Relaxed structures from a DFT study of interstitial Si in SiO2 (P3221)

They can include metastable forms, forms that only their symmetry keeps from distorting, and reference structures, such as a clean host or a free molecule. Many lattices were held, and may come from another functional. Learned potentials proposed many of the starting structures, and made any amorphous part.

A supercell with the defect (48 O and 25 Si atoms, charge +2), relaxed in r2SCAN:
73
Lattice="0 -8.5203 -5.416 0 8.5203 -5.416 9.8384 0 -5.416" pbc="T T T"
O 8.2 0.646 -13.83
O 6.306 -1.109 -13.33
O 8.65 3.16 -13.292
Si 7.235 0.051 -12.68
Si 9.648 4.226 -12.614
O 8.499 -2.976 -12.234
O 6.174 1.113 -12.093
O 8.741 5.357 -11.867
O 3.226 -0.642 -11.649
O 8.133 -0.547 -11.473
O 5.934 3.587 -11.396
Si 3.681 -2.014 -10.956
Si 8.607 -1.992 -10.936
Si 8.639 6.577 -10.853
Si 6.311 2.107 -10.833
O 7.846 2.114 -10.378
O 7.707 -6.05 -10.266
O 5.125 -1.867 -10.267
O 2.937 2.248 -10.201
O 7.628 -2.525 -9.767
O 2.589 -2.403 -9.828
O 5.385 1.682 -9.585
O 0.352 1.943 -9.646
O 7.785 5.862 -9.442
Si 1.17 -2.004 -9.223
Si 8.689 -6.467 -9.056
Si 6.186 -2.212 -9.11
Si 3.899 1.863 -8.972
Si 8.716 1.968 -9.032
Si 6.169 6.223 -8.946
O 3.342 0.513 -8.301
O 5.739 4.839 -8.29
O 5.727 -3.519 -8.25
O 8.399 3.348 -8.21
Si 8.714 4.898 -8.246
O 6.253 -0.965 -8.099
O 8.293 0.722 -8.104
O 1.279 -1.053 -7.927
O 3.882 3.03 -7.86
O 3.902 -5.402 -7.754
Si 2.159 -4.043 -7.211
Si 2.331 -0.058 -7.188
Si 7.109 0.063 -7.216
Si 4.725 4.205 -7.171
Si 4.991 -4.343 -7.113
O 3.72 5.346 -6.659
O 1.316 -7.404 -6.556
O 6.151 1.198 -6.596
O 1.502 1.057 -6.385
O 3.833 -3.455 -6.298
O 1.304 -4.852 -6.104
O 3.261 -0.874 -6.146
O 0.761 3.557 -6.088
O 5.641 3.687 -5.951
O 7.719 -0.761 -5.947
Si 1.445 -6.316 -5.376
Si 6.207 2.283 -5.397
Si 3.762 -2.114 -5.302
Si 1.363 2.275 -5.331
O 0.276 -1.935 -4.937
O 0.186 7.196 -4.915
O 5.28 -1.909 -4.801
O 2.816 2.668 -4.713
O 2.735 -2.518 -4.152
O 5.268 1.785 -4.167
O 0.421 1.856 -4.069
Si 1.206 -2.27 -3.645
Si 3.79 2.025 -3.598
O 0.305 5.155 -3.491
O 3.152 0.669 -3.042
O 0.704 -3.615 -2.933
O 1.22 -1.06 -2.578
Si 2.216 0.011 -1.892

A supercell with the defect (48 O and 25 Si atoms, charge +2), relaxed in HSE06:
73
Lattice="0 -8.5203 -5.416 0 8.5203 -5.416 9.8384 0 -5.416" pbc="T T T"
O 8.211 0.674 -13.824
O 6.331 -1.096 -13.348
O 8.657 3.184 -13.303
Si 7.252 0.057 -12.687
Si 9.661 4.229 -12.611
O 8.485 -2.989 -12.227
O 6.183 1.099 -12.091
O 8.765 5.351 -11.849
O 3.222 -0.655 -11.655
O 8.153 -0.552 -11.493
O 5.931 3.571 -11.409
Si 3.672 -2.02 -10.953
Si 8.6 -1.997 -10.94
Si 6.3 2.096 -10.836
Si 8.644 6.568 -10.841
O 7.824 2.101 -10.362
O 7.685 -6.034 -10.254
O 5.103 -1.866 -10.246
O 2.914 2.256 -10.195
O 7.609 -2.511 -9.778
O 2.571 -2.41 -9.839
O 0.332 1.977 -9.676
O 5.359 1.679 -9.604
O 7.787 5.851 -9.438
Si 1.168 -2.007 -9.208
Si 8.683 -6.443 -9.061
Si 6.177 -2.206 -9.106
Si 3.884 1.873 -8.979
Si 8.706 1.962 -9.027
Si 6.177 6.225 -8.942
O 3.335 0.533 -8.294
O 5.752 4.851 -8.271
O 5.736 -3.512 -8.242
O 8.402 3.345 -8.213
Si 8.708 4.894 -8.238
O 6.257 -0.962 -8.097
O 8.291 0.724 -8.091
O 1.299 -1.058 -7.919
O 3.887 3.047 -7.879
O 3.898 -5.381 -7.766
Si 2.176 -4.04 -7.242
Si 2.343 -0.06 -7.181
Si 7.114 0.055 -7.207
Si 4.727 4.207 -7.173
Si 4.994 -4.339 -7.116
O 3.727 5.344 -6.653
O 6.158 1.184 -6.579
O 1.313 -7.422 -6.547
O 1.51 1.039 -6.367
O 3.843 -3.451 -6.302
O 1.319 -4.865 -6.156
O 3.285 -0.873 -6.153
O 0.762 3.535 -6.097
O 5.629 3.671 -5.957
O 7.722 -0.781 -5.949
Si 1.436 -6.31 -5.394
Si 6.196 2.277 -5.393
Si 3.768 -2.116 -5.307
Si 1.355 2.261 -5.327
O 0.261 -1.952 -4.93
O 0.176 7.195 -4.887
O 5.277 -1.918 -4.789
O 2.796 2.664 -4.697
O 2.726 -2.513 -4.171
O 5.25 1.785 -4.172
O 0.404 1.848 -4.076
Si 1.207 -2.268 -3.65
Si 3.781 2.031 -3.594
O 0.304 5.159 -3.463
O 3.155 0.682 -3.021
O 0.722 -3.603 -2.916
O 1.227 -1.05 -2.596
Si 2.217 0.007 -1.89

A supercell with the defect (48 O and 25 Si atoms, charge +2), relaxed in PBEsol:
73
Lattice="0 -8.5203 -5.416 0 8.5203 -5.416 9.8384 0 -5.416" pbc="T T T"
O 8.201 0.631 -13.853
O 6.294 -1.121 -13.306
O 8.633 3.151 -13.273
Si 7.233 0.056 -12.684
Si 9.645 4.232 -12.62
O 8.495 -2.974 -12.224
O 6.16 1.128 -12.113
O 8.732 5.382 -11.894
O 3.217 -0.617 -11.603
O 8.143 -0.52 -11.464
O 5.912 3.606 -11.372
Si 3.697 -2.01 -10.95
Si 8.624 -1.974 -10.932
Si 6.302 2.112 -10.834
Si 8.663 6.585 -10.843
O 7.851 2.129 -10.393
O 7.722 -6.029 -10.283
O 5.158 -1.855 -10.279
O 2.951 2.296 -10.231
O 2.628 -2.446 -9.802
O 7.666 -2.513 -9.738
O 5.388 1.66 -9.575
O 0.368 1.957 -9.635
O 7.797 5.857 -9.439
Si 1.196 -2.049 -9.199
Si 8.692 -6.464 -9.058
Si 6.202 -2.226 -9.103
Si 3.886 1.865 -8.984
Si 8.707 1.957 -9.031
Si 6.174 6.219 -8.946
O 5.747 -3.574 -8.292
O 3.3 0.501 -8.345
O 5.752 4.811 -8.31
O 8.373 3.324 -8.177
Si 8.705 4.881 -8.236
O 8.284 0.686 -8.124
O 6.228 -1.007 -8.042
O 1.281 -1.112 -7.88
O 3.863 3.019 -7.845
O 3.868 -5.4 -7.744
Si 2.15 -4.051 -7.277
Si 2.317 -0.053 -7.186
Si 7.104 0.053 -7.2
Si 4.722 4.205 -7.176
Si 4.983 -4.338 -7.121
O 3.72 5.373 -6.689
O 1.294 -7.389 -6.569
O 6.136 1.203 -6.6
O 3.833 -3.397 -6.351
O 1.455 1.072 -6.417
O 1.274 -4.824 -6.137
O 3.279 -0.799 -6.109
O 0.762 3.589 -6.071
O 7.743 -0.727 -5.908
O 5.633 3.705 -5.934
Si 1.442 -6.286 -5.392
Si 6.207 2.29 -5.392
Si 3.772 -2.085 -5.311
Si 1.352 2.279 -5.335
O 0.308 -1.911 -4.955
O 0.227 7.183 -4.899
O 5.303 -1.891 -4.816
O 2.822 2.66 -4.727
O 2.76 -2.522 -4.146
O 5.284 1.782 -4.143
O 0.425 1.851 -4.056
Si 1.221 -2.274 -3.649
Si 3.787 2.013 -3.596
O 0.311 5.101 -3.494
O 0.708 -3.639 -2.962
O 3.159 0.643 -3.041
O 1.213 -1.079 -2.552
Si 2.21 0.009 -1.877

A supercell with the defect (48 O and 25 Si atoms, charge +2), relaxed in RPBE:
73
Lattice="0 -8.5203 -5.416 0 8.5203 -5.416 9.8384 0 -5.416" pbc="T T T"
O 8.17 0.617 -13.865
O 6.265 -1.14 -13.273
O 8.632 3.139 -13.262
Si 7.212 0.052 -12.674
Si 9.649 4.237 -12.63
O 8.493 -2.985 -12.204
O 6.139 1.132 -12.101
O 8.724 5.399 -11.921
O 3.223 -0.596 -11.57
O 8.147 -0.508 -11.457
O 5.906 3.634 -11.363
Si 3.709 -2.001 -10.934
Si 8.639 -1.963 -10.923
Si 6.295 2.132 -10.829
Si 8.673 6.592 -10.85
O 7.852 2.161 -10.398
O 7.745 -6.006 -10.3
O 5.188 -1.842 -10.29
O 2.946 2.322 -10.241
O 2.656 -2.453 -9.767
O 7.699 -2.505 -9.708
O 5.385 1.673 -9.562
O 0.376 1.907 -9.613
O 7.795 5.854 -9.434
Si 1.205 -2.058 -9.192
Si 8.688 -6.475 -9.056
Si 6.215 -2.237 -9.099
Si 3.87 1.871 -8.985
Si 8.709 1.951 -9.036
Si 6.16 6.221 -8.947
O 3.281 0.488 -8.374
O 5.761 -3.614 -8.33
O 5.709 4.8 -8.346
O 8.288 0.649 -8.163
Si 8.703 4.87 -8.22
O 8.377 3.306 -8.145
O 6.209 -1.037 -8.005
O 1.274 -1.135 -7.854
O 3.822 3.011 -7.824
O 3.886 -5.433 -7.737
Si 2.109 -4.091 -7.275
Si 2.304 -0.042 -7.19
Si 7.108 0.047 -7.207
Si 4.699 4.207 -7.179
Si 4.98 -4.332 -7.134
O 3.701 5.381 -6.682
O 1.29 -7.379 -6.588
O 6.147 1.219 -6.627
O 1.418 1.097 -6.456
O 3.844 -3.345 -6.396
O 1.216 -4.816 -6.11
O 3.278 -0.739 -6.082
O 0.78 3.625 -6.064
O 7.769 -0.696 -5.897
O 5.638 3.721 -5.943
Si 1.426 -6.293 -5.385
Si 6.223 2.301 -5.407
Si 3.784 -2.054 -5.326
Si 1.356 2.29 -5.347
O 0.335 -1.883 -4.963
O 0.249 7.178 -4.906
O 5.319 -1.847 -4.829
O 2.841 2.643 -4.743
O 2.785 -2.526 -4.152
O 5.306 1.761 -4.159
O 0.433 1.852 -4.061
Si 1.24 -2.279 -3.653
Si 3.806 1.99 -3.604
O 0.312 5.088 -3.488
O 3.179 0.61 -3.052
O 0.715 -3.661 -2.994
O 1.22 -1.1 -2.53
Si 2.22 0.004 -1.871
